Relaxed structures from a DFT study of interstitial He at the intrinsic stacking fault on (111) in Ge (Fd-3m)

They can include metastable forms, forms that only their symmetry keeps from distorting, and reference structures, such as a clean host or a free molecule. Many lattices were held, and may come from another functional. Learned potentials proposed many of the starting structures, and made any amorphous part.

A periodic cell with the fault and a point defect at one site (192 Ge and 1 He atoms), relaxed in r2SCAN:
193
Lattice="12.0491 -6.9566 0 0 13.9131 0 0 0 26.2725" pbc="T T T"
Ge 12.047 -6.956 2.44
Ge 6.023 -3.479 2.439
Ge 10.039 -3.479 2.442
Ge 4.015 0 2.441
Ge 8.031 -0.001 2.44
Ge 12.047 0 2.44
Ge 2.005 3.478 2.442
Ge 6.022 3.478 2.439
Ge 10.039 3.479 2.441
Ge 4.014 6.956 2.441
Ge 8.031 6.956 2.442
Ge 2.006 10.435 2.441
Ge 8.031 -4.638 3.26
Ge 12.047 -4.638 3.262
Ge 2.006 -1.159 3.26
Ge 6.023 -1.16 3.259
Ge 10.04 -1.16 3.26
Ge 4.014 2.319 3.26
Ge 8.031 2.319 3.256
Ge 12.048 2.319 3.259
Ge 2.006 5.797 3.26
Ge 6.023 5.797 3.259
Ge 10.04 5.798 3.26
Ge 4.015 9.275 3.257
Ge 12.047 -4.638 5.721
Ge 2.006 -1.159 5.719
Ge 6.024 -1.16 5.718
Ge 10.039 -1.16 5.72
Ge 4.014 2.318 5.72
Ge 8.031 2.319 5.714
Ge 12.047 2.32 5.718
Ge 2.005 5.797 5.72
Ge 6.022 5.796 5.718
Ge 10.039 5.797 5.72
Ge 4.015 9.275 5.715
Ge 8.031 9.275 5.72
Ge 10.04 -5.797 6.541
Ge 8.032 -2.319 6.538
Ge 12.047 -2.319 6.541
Ge 2.006 1.16 6.54
Ge 6.024 1.16 6.534
Ge 10.038 1.161 6.534
Ge 4.014 4.637 6.538
Ge 8.031 4.637 6.535
Ge 12.048 4.638 6.538
Ge 2.008 8.117 6.535
Ge 6.022 8.116 6.535
Ge 4.015 11.594 6.534
Ge 8.031 -2.321 8.996
Ge 12.047 -2.32 8.999
Ge 2.005 1.158 8.998
Ge 6.025 1.159 8.99
Ge 10.037 1.161 8.99
Ge 4.013 4.636 8.996
Ge 8.029 4.634 8.991
Ge 12.047 4.638 8.996
Ge 2.008 8.117 8.991
Ge 6.02 8.115 8.991
Ge 10.039 8.115 8.999
Ge 4.015 11.591 8.99
Ge 10.039 -3.478 9.824
Ge 4.019 -0.003 9.807
Ge 8.033 0 9.816
Ge 12.047 0.005 9.808
Ge 2.007 3.478 9.823
Ge 6.022 3.477 9.817
Ge 10.039 3.479 9.816
Ge 4.014 6.956 9.816
Ge 8.027 6.954 9.808
Ge 12.047 6.955 9.825
Ge 2.008 10.435 9.816
Ge 6.023 10.433 9.817
Ge 6.027 -3.481 12.294
Ge 10.042 -3.479 12.301
Ge 0 0.001 12.303
Ge 4.037 -0.011 12.28
Ge 8.037 0 12.292
Ge 2.007 3.477 12.301
Ge 6.023 3.475 12.294
Ge 10.039 3.482 12.292
Ge 8.013 6.945 12.281
Ge 0.001 6.98 12.281
Ge 4.014 6.957 12.293
Ge 2.01 10.438 12.293
Ge 8.032 -2.318 13.12
Ge 2.041 1.138 13.114
Ge 6.03 1.157 13.12
Ge 10.039 1.165 13.12
Ge 4.015 4.638 13.12
Ge 8.028 4.634 13.12
Ge -0.001 4.676 13.113
Ge 2.01 8.121 13.12
Ge 6.019 8.114 13.12
Ge 10.006 8.096 13.115
Ge -0.001 11.592 13.12
Ge 4.019 11.59 13.12
He 0.001 2.319 14.363
Ge 4.02 -2.322 15.597
Ge 8.033 -2.318 15.596
Ge 2.042 1.14 15.603
Ge 6.03 1.158 15.597
Ge 10.04 1.165 15.597
Ge 4.016 4.638 15.597
Ge 8.029 4.634 15.597
Ge 0 4.676 15.603
Ge 2.01 8.122 15.597
Ge 6.019 8.114 15.597
Ge 10.008 8.096 15.604
Ge 0 11.593 15.597
Ge 6.028 -3.48 16.419
Ge 10.043 -3.479 16.412
Ge 0.001 0.001 16.412
Ge 4.037 -0.011 16.433
Ge 8.037 0 16.42
Ge 2.008 3.478 16.412
Ge 6.023 3.476 16.419
Ge 10.04 3.482 16.421
Ge 8.014 6.946 16.434
Ge 0.001 6.98 16.431
Ge 4.014 6.957 16.421
Ge 2.01 10.439 16.421
Ge 6.024 -3.479 18.877
Ge 10.041 -3.479 18.871
Ge 0 0 18.871
Ge 4.021 -0.003 18.887
Ge 8.034 0 18.878
Ge 2.007 3.478 18.871
Ge 6.024 3.477 18.877
Ge 10.04 3.479 18.879
Ge -0.001 6.962 18.885
Ge 4.014 6.957 18.879
Ge 8.027 6.954 18.888
Ge 2.008 10.435 18.879
Ge 8.034 -4.637 19.696
Ge 2.007 -1.158 19.696
Ge 6.029 -1.162 19.701
Ge 10.042 -1.16 19.695
Ge 0 2.319 19.693
Ge 4.015 2.32 19.695
Ge 8.032 2.319 19.697
Ge 2.008 5.796 19.695
Ge 6.02 5.794 19.701
Ge 10.042 5.798 19.696
Ge 0 9.28 19.701
Ge 4.017 9.276 19.697
Ge 8.032 -4.638 22.156
Ge 12.048 -4.638 22.153
Ge 2.007 -1.159 22.156
Ge 6.026 -1.162 22.159
Ge 10.04 -1.16 22.155
Ge 4.015 2.319 22.155
Ge 8.031 2.319 22.157
Ge 2.006 5.796 22.155
Ge 6.021 5.795 22.159
Ge 10.04 5.797 22.156
Ge -0.001 9.277 22.159
Ge 4.015 9.275 22.157
Ge 10.04 -5.797 22.975
Ge 4.016 -2.319 22.975
Ge 8.034 -2.32 22.977
Ge 2.007 1.16 22.975
Ge 6.024 1.158 22.975
Ge 10.04 1.159 22.975
Ge -0.001 4.637 22.975
Ge 4.013 4.637 22.977
Ge 8.032 4.638 22.975
Ge 2.008 8.116 22.975
Ge 6.024 8.115 22.975
Ge 0 11.595 22.977
Ge 8.032 -2.32 25.436
Ge 12.047 -2.32 25.434
Ge 2.007 1.159 25.434
Ge 6.023 1.158 25.434
Ge 10.039 1.159 25.435
Ge 4.013 4.637 25.436
Ge 8.031 4.637 25.435
Ge 12.047 4.638 25.436
Ge 2.006 8.116 25.435
Ge 6.023 8.115 25.435
Ge 10.039 8.116 25.435
Ge 4.014 11.594 25.435
Ge 12.048 -6.956 26.254
Ge 6.023 -3.479 26.252
Ge 10.04 -3.479 26.256
Ge 4.015 0 26.254
Ge 8.032 -0.001 26.254
Ge 12.048 -0.001 26.253
Ge 2.006 3.478 26.256
Ge 6.023 3.478 26.252
Ge 10.04 3.478 26.254
Ge 4.015 6.956 26.254
Ge 8.031 6.956 26.255
Ge 2.007 10.435 26.254

A periodic cell with the fault and a point defect at one site (192 Ge and 1 He atoms), relaxed in r2SCAN:
193
Lattice="12.0491 -6.9566 0 0 13.9131 0 0 0 26.2725" pbc="T T T"
Ge 10.04 -3.477 2.44
Ge -0.001 0 2.437
Ge 4.017 -0.007 2.433
Ge 8.033 -0.001 2.441
Ge 2.003 3.482 2.433
Ge 6.032 3.481 2.429
Ge 10.042 3.48 2.44
Ge 0 6.958 2.437
Ge 4.017 6.957 2.44
Ge 8.033 6.957 2.44
Ge 2.009 10.435 2.44
Ge 6.024 10.433 2.437
Ge 4.019 2.32 3.223
Ge 8.033 -4.637 3.258
Ge 2.008 -1.16 3.256
Ge 6.026 -1.162 3.257
Ge 10.043 -1.159 3.259
Ge -0.001 2.319 3.257
Ge 8.036 2.319 3.257
Ge 2.008 5.8 3.256
Ge 6.026 5.798 3.257
Ge 10.042 5.798 3.26
Ge 0.001 9.276 3.258
Ge 4.017 9.276 3.259
Ge 8.032 -4.637 5.718
Ge 12.047 -4.64 5.716
Ge 6.027 -1.161 5.717
Ge 10.045 -1.16 5.72
Ge 4.016 2.32 5.667
Ge 8.036 2.316 5.717
Ge 2.007 5.8 5.715
Ge 6.024 5.802 5.717
Ge 10.037 5.795 5.72
Ge 0 9.275 5.719
Ge 4.016 9.279 5.72
Ge 2.004 12.753 5.716
Ge 4.016 -2.315 6.538
Ge 8.036 -2.319 6.535
Ge 2.003 1.156 6.53
Ge 6.031 1.157 6.531
Ge 10.045 1.158 6.537
Ge 0.003 4.636 6.539
Ge 4.016 4.646 6.531
Ge 8.03 4.636 6.538
Ge 12.047 4.637 6.536
Ge 2.01 8.118 6.536
Ge 6.024 8.12 6.536
Ge 10.039 8.115 6.535
He 4.014 2.319 8.172
Ge 8.035 -2.326 8.994
Ge 12.046 -2.318 8.997
Ge 1.967 1.137 9.008
Ge 6.062 1.136 9.01
Ge 10.047 1.158 8.995
Ge 8.03 4.637 8.998
Ge 12.042 4.632 8.994
Ge 4.014 4.683 9.01
Ge 2.002 8.123 8.994
Ge 6.025 8.123 8.995
Ge 10.031 8.115 8.994
Ge 4.014 11.592 8.997
Ge 6.025 -3.475 9.82
Ge 10.041 -3.482 9.818
Ge 4.015 -0.006 9.821
Ge 8.058 -0.016 9.829
Ge 2.002 3.482 9.822
Ge 6.028 3.481 9.823
Ge 10.038 3.475 9.817
Ge 12.022 6.943 9.829
Ge 0.003 6.956 9.821
Ge 4.014 6.987 9.829
Ge 8.027 6.957 9.817
Ge 2.004 10.438 9.817
Ge 6.023 -3.477 12.298
Ge 10.039 -3.479 12.295
Ge 4.015 -0.003 12.294
Ge 8.036 -0.002 12.303
Ge 2.004 3.481 12.295
Ge 6.026 3.481 12.298
Ge 10.039 3.478 12.295
Ge -0.001 6.957 12.298
Ge 4.015 6.962 12.303
Ge 8.03 6.957 12.295
Ge 12.043 6.955 12.303
Ge 2.006 10.436 12.294
Ge 8.031 -2.321 13.125
Ge 12.045 -2.32 13.124
Ge 2.006 1.16 13.118
Ge 6.022 1.159 13.119
Ge 10.04 1.161 13.125
Ge 4.013 4.638 13.12
Ge 8.032 4.638 13.124
Ge 12.046 4.635 13.124
Ge 2.004 8.118 13.125
Ge 6.023 8.117 13.124
Ge 10.035 8.117 13.124
Ge 4.012 11.594 13.124
Ge 10.037 -5.796 15.6
Ge 8.031 -2.319 15.601
Ge 12.046 -2.319 15.6
Ge 2.006 1.16 15.596
Ge 6.024 1.159 15.596
Ge 10.04 1.161 15.601
Ge 4.014 4.639 15.596
Ge 8.032 4.639 15.6
Ge 12.048 4.637 15.601
Ge 2.006 8.117 15.601
Ge 6.024 8.117 15.6
Ge 4.014 11.594 15.6
Ge 12.048 -6.955 16.419
Ge 6.023 -3.477 16.422
Ge 10.04 -3.477 16.424
Ge 4.016 0.001 16.418
Ge 8.032 0.001 16.42
Ge 12.048 0 16.422
Ge 2.007 3.479 16.419
Ge 6.023 3.479 16.418
Ge 10.04 3.48 16.424
Ge 4.016 6.958 16.421
Ge 8.031 6.958 16.424
Ge 2.007 10.435 16.424
Ge 6.024 -3.478 18.879
Ge 10.04 -3.478 18.881
Ge 0 0.001 18.876
Ge 4.016 0.001 18.876
Ge 8.032 0 18.877
Ge 2.008 3.479 18.877
Ge 6.024 3.478 18.876
Ge 10.04 3.479 18.881
Ge 0 6.957 18.879
Ge 4.016 6.957 18.878
Ge 8.032 6.957 18.881
Ge 2.008 10.435 18.881
Ge 8.033 -4.637 19.698
Ge 2.009 -1.158 19.696
Ge 6.024 -1.159 19.696
Ge 10.041 -1.158 19.696
Ge 0.001 2.319 19.696
Ge 4.016 2.32 19.695
Ge 8.032 2.319 19.696
Ge 2.008 5.798 19.696
Ge 6.024 5.797 19.696
Ge 10.042 5.799 19.697
Ge 0 9.276 19.698
Ge 4.017 9.275 19.696
Ge 8.033 -4.638 22.157
Ge 2.009 -1.159 22.156
Ge 6.025 -1.16 22.156
Ge 10.041 -1.158 22.155
Ge 0.001 2.318 22.156
Ge 4.018 2.319 22.155
Ge 8.033 2.319 22.156
Ge 2.008 5.797 22.155
Ge 6.025 5.796 22.156
Ge 10.044 5.798 22.155
Ge 0.001 9.275 22.157
Ge 4.017 9.274 22.155
Ge 10.042 -5.796 22.975
Ge 4.017 -2.32 22.972
Ge 8.034 -2.318 22.974
Ge 2.01 1.16 22.974
Ge 6.026 1.159 22.974
Ge 10.042 1.16 22.975
Ge 0 4.638 22.972
Ge 4.017 4.638 22.974
Ge 8.036 4.639 22.971
Ge 2.01 8.116 22.974
Ge 6.026 8.115 22.975
Ge 0.002 11.594 22.974
Ge 10.041 -5.796 25.434
Ge 8.033 -2.319 25.434
Ge 12.048 -2.318 25.43
Ge 2.009 1.16 25.433
Ge 6.027 1.158 25.433
Ge 10.041 1.161 25.434
Ge 4.017 4.638 25.433
Ge 8.037 4.64 25.43
Ge 2.009 8.116 25.434
Ge 6.025 8.115 25.434
Ge 0.001 11.594 25.434
Ge 4.017 11.592 25.431
Ge 4.018 -0.002 26.248
Ge 2.007 3.481 26.248
Ge 6.03 3.481 26.244
Ge 6.026 -3.479 26.25
Ge 10.042 -3.477 26.253
Ge 0.001 0.001 26.251
Ge 8.035 0 26.254
Ge 10.043 3.479 26.253
Ge 0.001 6.957 26.25
Ge 4.018 6.957 26.254
Ge 8.035 6.957 26.253
Ge 2.01 10.435 26.253

A periodic cell with the fault and a point defect at one site (192 Ge and 1 He atoms), relaxed in r2SCAN:
193
Lattice="12.0491 -6.9566 0 0 13.9131 0 0 0 26.2725" pbc="T T T"
Ge 6.023 -3.477 2.438
Ge 10.039 -3.478 2.44
Ge 4.015 0 2.441
Ge 8.031 0 2.441
Ge 12.048 -0.001 2.438
Ge 2.007 3.478 2.441
Ge 6.022 3.478 2.44
Ge 10.039 3.478 2.44
Ge 4.015 6.957 2.441
Ge 8.031 6.956 2.44
Ge 12.047 6.956 2.439
Ge 2.007 10.435 2.44
Ge 8.031 -4.637 3.256
Ge 2.007 -1.159 3.259
Ge 6.023 -1.159 3.259
Ge 10.04 -1.159 3.258
Ge -0.001 2.319 3.259
Ge 4.015 2.319 3.261
Ge 8.031 2.319 3.26
Ge 2.007 5.797 3.259
Ge 6.023 5.797 3.26
Ge 10.039 5.797 3.259
Ge -0.001 9.275 3.256
Ge 4.016 9.276 3.258
Ge 8.031 -4.638 5.714
Ge 2.007 -1.159 5.719
Ge 6.023 -1.159 5.719
Ge 10.04 -1.16 5.718
Ge -0.001 2.318 5.719
Ge 4.015 2.319 5.721
Ge 8.031 2.319 5.719
Ge 2.007 5.796 5.719
Ge 6.023 5.797 5.719
Ge 10.039 5.796 5.718
Ge -0.001 9.275 5.714
Ge 4.015 9.276 5.717
Ge 10.039 -5.797 6.534
Ge 4.016 -2.318 6.537
Ge 8.032 -2.32 6.534
Ge 2.007 1.16 6.54
Ge 6.023 1.16 6.54
Ge 10.041 1.16 6.534
Ge -0.001 4.638 6.537
Ge 4.016 4.638 6.54
Ge 8.031 4.638 6.538
Ge 2.007 8.117 6.534
Ge 6.025 8.117 6.534
Ge -0.001 11.593 6.534
Ge 4.015 -2.318 8.995
Ge 8.032 -2.323 8.99
Ge 2.007 1.159 8.998
Ge 6.023 1.16 8.998
Ge 10.042 1.159 8.99
Ge -0.001 4.636 8.995
Ge 4.015 4.636 8.998
Ge 8.03 4.636 8.995
Ge 12.047 4.634 8.99
Ge 2.005 8.117 8.99
Ge 6.025 8.117 8.99
Ge 10.037 8.115 8.99
Ge 6.024 -3.478 9.816
Ge 10.04 -3.48 9.815
Ge 4.016 0 9.822
Ge 8.036 -0.003 9.807
Ge 2.007 3.479 9.822
Ge 6.024 3.478 9.825
Ge 10.04 3.477 9.815
Ge 0 6.956 9.816
Ge 4.016 6.961 9.807
Ge 8.031 6.956 9.815
Ge 12.044 6.953 9.808
Ge 2.008 10.435 9.815
Ge 6.027 -3.475 12.293
Ge 10.043 -3.482 12.291
Ge 4.018 0.001 12.3
Ge 8.053 -0.012 12.28
Ge 2.01 3.479 12.3
Ge 6.024 3.478 12.303
Ge 10.04 3.475 12.292
Ge 12.03 6.945 12.281
Ge 0.004 6.956 12.293
Ge 4.017 6.98 12.28
Ge 8.03 6.956 12.292
Ge 2.007 10.438 12.291
Ge 4.015 -2.32 13.119
Ge 8.037 -2.324 13.119
Ge 1.974 1.14 13.112
Ge 6.058 1.139 13.114
Ge 10.045 1.157 13.12
Ge -0.001 4.637 13.119
Ge 8.033 4.637 13.12
Ge 12.045 4.633 13.12
Ge 4.016 4.677 13.114
Ge 2.006 8.121 13.12
Ge 6.026 8.12 13.12
Ge 10.035 8.113 13.119
He 4.02 2.32 14.365
Ge 4.016 -2.319 15.596
Ge 8.037 -2.322 15.596
Ge 1.976 1.141 15.602
Ge 6.059 1.14 15.604
Ge 10.046 1.158 15.597
Ge 0 4.637 15.596
Ge 8.034 4.638 15.597
Ge 12.046 4.634 15.597
Ge 4.017 4.677 15.603
Ge 2.007 8.121 15.597
Ge 6.026 8.12 15.597
Ge 10.036 8.114 15.596
Ge 6.027 -3.475 16.418
Ge 10.044 -3.481 16.42
Ge 4.018 0.001 16.411
Ge 8.054 -0.011 16.433
Ge 2.01 3.478 16.411
Ge 6.025 3.478 16.412
Ge 10.04 3.476 16.42
Ge 12.031 6.946 16.431
Ge 0.004 6.956 16.418
Ge 4.017 6.98 16.433
Ge 8.03 6.956 16.42
Ge 2.008 10.438 16.42
Ge 6.025 -3.478 18.876
Ge 10.041 -3.48 18.878
Ge 4.016 0 18.87
Ge 8.037 -0.003 18.887
Ge 2.008 3.478 18.87
Ge 6.024 3.478 18.871
Ge 10.04 3.477 18.878
Ge 0 6.957 18.876
Ge 4.016 6.962 18.887
Ge 8.031 6.956 18.878
Ge 12.044 6.953 18.885
Ge 2.007 10.436 18.878
Ge 8.033 -4.638 19.697
Ge 2.009 -1.158 19.695
Ge 6.023 -1.159 19.695
Ge 10.046 -1.162 19.7
Ge 0.001 2.319 19.695
Ge 4.016 2.319 19.692
Ge 8.031 2.319 19.695
Ge 2.008 5.796 19.695
Ge 6.024 5.796 19.696
Ge 10.037 5.795 19.7
Ge 0 9.275 19.696
Ge 4.017 9.281 19.7
Ge 8.031 -4.638 22.156
Ge 2.007 -1.159 22.155
Ge 6.023 -1.159 22.155
Ge 10.042 -1.161 22.159
Ge -0.001 2.318 22.155
Ge 4.015 2.319 22.152
Ge 8.03 2.319 22.155
Ge 12.047 2.318 22.156
Ge 2.007 5.797 22.155
Ge 6.023 5.796 22.156
Ge 10.038 5.796 22.159
Ge 4.015 9.278 22.159
Ge 10.04 -5.797 22.975
Ge 4.015 -2.316 22.976
Ge 8.032 -2.318 22.975
Ge 2.008 1.16 22.974
Ge 6.023 1.16 22.974
Ge 10.039 1.16 22.975
Ge 0.001 4.637 22.977
Ge 4.015 4.638 22.974
Ge 8.031 4.638 22.977
Ge 2.008 8.116 22.974
Ge 6.023 8.116 22.975
Ge -0.001 11.594 22.975
Ge 10.038 -5.797 25.434
Ge 4.014 -2.317 25.435
Ge 8.031 -2.318 25.434
Ge 2.007 1.16 25.434
Ge 6.022 1.159 25.434
Ge 10.038 1.16 25.434
Ge -0.001 4.637 25.435
Ge 4.014 4.638 25.434
Ge 8.03 4.638 25.436
Ge 12.047 4.637 25.434
Ge 2.006 8.116 25.434
Ge 6.022 8.116 25.434
Ge 12.048 -6.956 26.252
Ge 6.023 -3.478 26.251
Ge 10.04 -3.478 26.254
Ge 4.015 0.001 26.255
Ge 8.031 0.001 26.254
Ge 12.048 0 26.252
Ge 2.007 3.478 26.255
Ge 6.023 3.478 26.253
Ge 10.039 3.479 26.254
Ge 4.015 6.957 26.254
Ge 8.031 6.957 26.254
Ge 2.007 10.435 26.253

A periodic cell with the fault and a point defect at one site (192 Ge and 1 He atoms), relaxed in r2SCAN:
193
Lattice="12.0491 -6.9566 0 0 13.9131 0 0 0 26.2725" pbc="T T T"
Ge 6.029 -3.482 2.439
Ge 10.046 -3.482 2.442
Ge 0.005 -0.003 2.44
Ge 4.019 -0.002 2.438
Ge 8.037 -0.004 2.44
Ge 2.012 3.475 2.441
Ge 6.029 3.475 2.439
Ge 10.046 3.475 2.441
Ge 0.005 6.951 2.437
Ge 4.021 6.953 2.441
Ge 8.039 6.954 2.439
Ge 2.012 10.432 2.441
Ge 8.038 -4.641 3.26
Ge 2.013 -1.162 3.26
Ge 6.028 -1.162 3.255
Ge 10.047 -1.163 3.259
Ge 0.005 2.315 3.262
Ge 4.021 2.316 3.259
Ge 8.038 2.316 3.258
Ge 2.013 5.794 3.26
Ge 6.032 5.795 3.255
Ge 10.047 5.794 3.259
Ge 0.005 9.269 3.255
Ge 4.022 9.272 3.258
Ge 8.039 -4.643 5.719
Ge 2.013 -1.163 5.72
Ge 6.025 -1.162 5.713
Ge 10.047 -1.165 5.719
Ge 0.006 2.314 5.722
Ge 4.02 2.314 5.719
Ge 8.038 2.314 5.718
Ge 2.013 5.792 5.719
Ge 6.034 5.795 5.714
Ge 10.046 5.794 5.719
Ge 0.005 9.265 5.713
Ge 4.022 9.271 5.718
Ge 10.048 -5.801 6.543
Ge 8.033 -2.32 6.528
Ge 2.014 1.155 6.544
Ge 6.029 1.156 6.536
Ge 10.045 1.154 6.537
Ge 0.006 4.633 6.544
Ge 4.027 4.636 6.528
Ge 8.04 4.633 6.536
Ge 2.014 8.111 6.537
Ge 6.031 8.113 6.536
Ge 0.005 11.584 6.527
Ge 4.021 11.589 6.537
Ge 8.016 -2.314 8.982
Ge 2.01 1.155 9.003
Ge 6.025 1.157 8.994
Ge 10.042 1.151 8.994
Ge 0.004 4.632 9.002
Ge 4.04 4.644 8.982
Ge 8.039 4.633 8.994
Ge 2.012 8.107 8.994
Ge 6.03 8.113 8.994
Ge 10.046 8.112 9.002
Ge 0.003 11.566 8.981
Ge 4.016 11.589 8.995
Ge 10.013 -3.464 9.81
Ge 4.02 -0.005 9.817
Ge 8.032 -0.002 9.816
Ge 2.045 3.493 9.81
Ge 6.034 3.475 9.818
Ge 10.043 3.468 9.817
Ge 0.004 6.953 9.818
Ge 4.024 6.956 9.816
Ge 8.037 6.952 9.817
Ge 2.012 10.425 9.817
Ge 6.023 10.431 9.819
Ge 0.004 13.869 9.811
He 0.004 2.312 11.048
Ge 10.012 -3.463 12.3
Ge 4.02 -0.004 12.293
Ge 8.033 0 12.293
Ge 2.046 3.494 12.3
Ge 6.034 3.476 12.295
Ge 10.043 3.468 12.294
Ge 0.004 6.953 12.295
Ge 4.025 6.957 12.293
Ge 8.037 6.953 12.293
Ge 2.013 10.425 12.293
Ge 6.023 10.433 12.296
Ge 0.004 13.869 12.301
Ge 10.045 -5.801 13.112
Ge 8.016 -2.312 13.133
Ge 2.01 1.156 13.111
Ge 6.026 1.157 13.121
Ge 10.041 1.151 13.121
Ge 0.003 4.632 13.112
Ge 4.04 4.645 13.133
Ge 8.04 4.634 13.121
Ge 2.014 8.108 13.121
Ge 6.03 8.114 13.121
Ge 0.003 11.566 13.133
Ge 4.014 11.59 13.121
Ge 10.045 -5.8 15.589
Ge 8.033 -2.318 15.606
Ge 2.013 1.157 15.589
Ge 6.028 1.157 15.598
Ge 10.044 1.156 15.598
Ge 0.004 4.635 15.59
Ge 4.025 4.638 15.606
Ge 8.038 4.635 15.598
Ge 2.013 8.112 15.598
Ge 6.03 8.114 15.598
Ge 0.004 11.585 15.607
Ge 4.018 11.592 15.598
Ge 6.026 -3.48 16.422
Ge 10.046 -3.481 16.415
Ge 0.005 -0.002 16.415
Ge 4.019 -0.001 16.419
Ge 8.036 0 16.425
Ge 2.013 3.476 16.415
Ge 6.032 3.475 16.423
Ge 10.044 3.473 16.425
Ge 0.005 6.953 16.418
Ge 4.023 6.957 16.425
Ge 8.04 6.955 16.419
Ge 2.014 10.43 16.425
Ge 6.028 -3.481 18.879
Ge 10.046 -3.481 18.874
Ge 0.004 -0.002 18.874
Ge 4.02 -0.002 18.876
Ge 8.037 -0.001 18.881
Ge 2.012 3.476 18.874
Ge 6.03 3.476 18.879
Ge 10.044 3.475 18.881
Ge 0.004 6.954 18.875
Ge 4.021 6.956 18.881
Ge 8.038 6.954 18.876
Ge 2.013 10.431 18.881
Ge 8.039 -4.64 19.695
Ge 2.013 -1.161 19.695
Ge 6.029 -1.162 19.696
Ge 10.046 -1.162 19.695
Ge 0.005 2.316 19.693
Ge 4.021 2.317 19.695
Ge 8.037 2.317 19.7
Ge 2.013 5.794 19.695
Ge 6.03 5.795 19.696
Ge 10.047 5.795 19.695
Ge 0.005 9.272 19.697
Ge 4.022 9.274 19.7
Ge 8.037 -4.64 22.155
Ge 2.012 -1.161 22.155
Ge 6.029 -1.162 22.156
Ge 10.046 -1.162 22.155
Ge 0.004 2.316 22.153
Ge 4.021 2.317 22.155
Ge 8.037 2.317 22.158
Ge 2.012 5.795 22.155
Ge 6.029 5.795 22.156
Ge 10.046 5.795 22.155
Ge 0.005 9.272 22.156
Ge 4.021 9.274 22.158
Ge 10.046 -5.799 22.974
Ge 4.021 -2.32 22.975
Ge 8.039 -2.321 22.975
Ge 2.013 1.158 22.974
Ge 6.029 1.157 22.975
Ge 10.046 1.157 22.975
Ge 0.005 4.635 22.974
Ge 4.021 4.636 22.975
Ge 8.038 4.636 22.976
Ge 2.014 8.114 22.975
Ge 6.03 8.114 22.975
Ge 0.005 11.592 22.975
Ge 10.045 -5.799 25.434
Ge 4.02 -2.321 25.434
Ge 8.037 -2.321 25.434
Ge 2.012 1.157 25.433
Ge 6.028 1.156 25.434
Ge 10.045 1.157 25.434
Ge 0.004 4.634 25.433
Ge 4.02 4.635 25.434
Ge 8.037 4.636 25.435
Ge 2.013 8.113 25.434
Ge 6.029 8.113 25.434
Ge 0.004 11.591 25.434
Ge 6.029 -3.481 26.252
Ge 10.045 -3.481 26.255
Ge 0.005 -0.002 26.252
Ge 4.02 -0.002 26.253
Ge 8.038 -0.002 26.254
Ge 2.012 3.476 26.254
Ge 6.029 3.476 26.252
Ge 10.046 3.476 26.254
Ge 0.005 6.953 26.251
Ge 4.021 6.954 26.254
Ge 8.038 6.955 26.253
Ge 2.013 10.432 26.254
